Relaxed structures from a DFT study of a free-standing (-101) film of 8 cation layers cut from monoclinic (P21/c) Hf0.5Zr0.5O2; Hf and Zr in alternate planes, with 1 HCl taken up on each face per 35 Å² cell

They can include metastable forms, forms that only their symmetry keeps from distorting, and reference structures, such as a clean host or a free molecule. Many lattices were held, and may come from another functional. Learned potentials proposed many of the starting structures, and made any amorphous part.

A film (2 Cl, 2 H, 8 Hf, 32 O and 8 Zr atoms), relaxed in r2SCAN+rVV10:
52
Lattice="5.2088 0 0 0 6.7262 0 0 0 33.1" pbc="T T F"
Cl 0.131 0.601 6.995
H 1.033 3.21 7.728
O 0.618 3.079 8.585
Hf 0.165 1.007 9.354
O 1.237 5.88 9.559
O 3.985 6.244 9.792
Zr 5.072 4.449 9.984
O 4.196 2.444 10.308
O 1.654 1.359 10.696
Zr 2.413 6.11 11.241
O 1.318 4.091 11.45
Hf 2.832 2.598 11.838
O 3.855 4.54 11.751
O 3.504 0.706 12.427
O 0.873 6.262 12.674
Hf 0.233 4.348 13.334
O 1.29 2.379 13.44
O 3.972 2.84 13.693
Zr 5.018 0.857 13.823
O 4.342 5.636 14.471
O 1.745 4.551 14.676
Zr 2.414 2.592 15.288
O 1.367 0.607 15.435
O 3.892 1.079 15.685
Hf 2.837 5.844 15.84
O 3.47 3.906 16.468
O 0.865 2.781 16.631
Hf 0.233 0.843 17.26
O 1.288 5.608 17.415
O 3.972 6.08 17.665
Zr 5.018 4.094 17.811
O 4.35 2.136 18.425
O 1.737 1.052 18.629
Zr 2.413 5.83 19.277
O 1.367 3.848 19.407
O 3.893 4.309 19.66
Hf 2.837 2.34 19.766
O 3.477 0.427 20.426
O 0.898 5.983 20.672
O 1.25 2.149 21.348
Hf 0.227 4.09 21.261
O 3.921 2.598 21.65
Zr 5.017 0.577 21.86
O 4.259 5.33 22.405
O 1.592 4.246 22.789
Zr 2.466 2.241 23.116
O 1.38 0.446 23.307
O 3.84 0.81 23.541
Hf 2.768 5.684 23.746
O 3.222 3.612 24.514
H 3.634 3.48 25.373
Cl 2.729 6.088 26.105
